Relaxed crystal structures

Mg2CdZn2Se5 (C2), relaxed in r2SCAN+rVV10:
{"group": "C2", "cell": {"a": 12.982, "b": 5.852, "c": 9.195, "beta": 134.39}, "sites": [["Cd", "2a", 0, 0, 0], ["Mg", "4c", 0.4033, 0.0018, 0.2064], ["Zn", "4c", 0.1976, 0.0015, 0.5953], ["Se", "2b", 0, 0.7695, 0.5], ["Se", "4c", 0.8878, 0.2575, 0.6819], ["Se", "4c", 0.2913, 0.2326, 0.889]]}

MgCd3Se4 (Pmn21), relaxed in r2SCAN+rVV10:
{"group": "Pmn2_1", "cell": {"a": 8.572, "b": 7.42, "c": 6.989}, "sites": [["Mg", "2a", 0, 0.833, 0], ["Cd", "2a", 0, 0.1656, 0.5001], ["Cd", "4b", 0.2498, 0.3327, 0.001], ["Se", "2a", 0, 0.832, 0.3667], ["Se", "2a", 0, 0.1586, 0.8791], ["Se", "4b", 0.2553, 0.33, 0.3797]]}
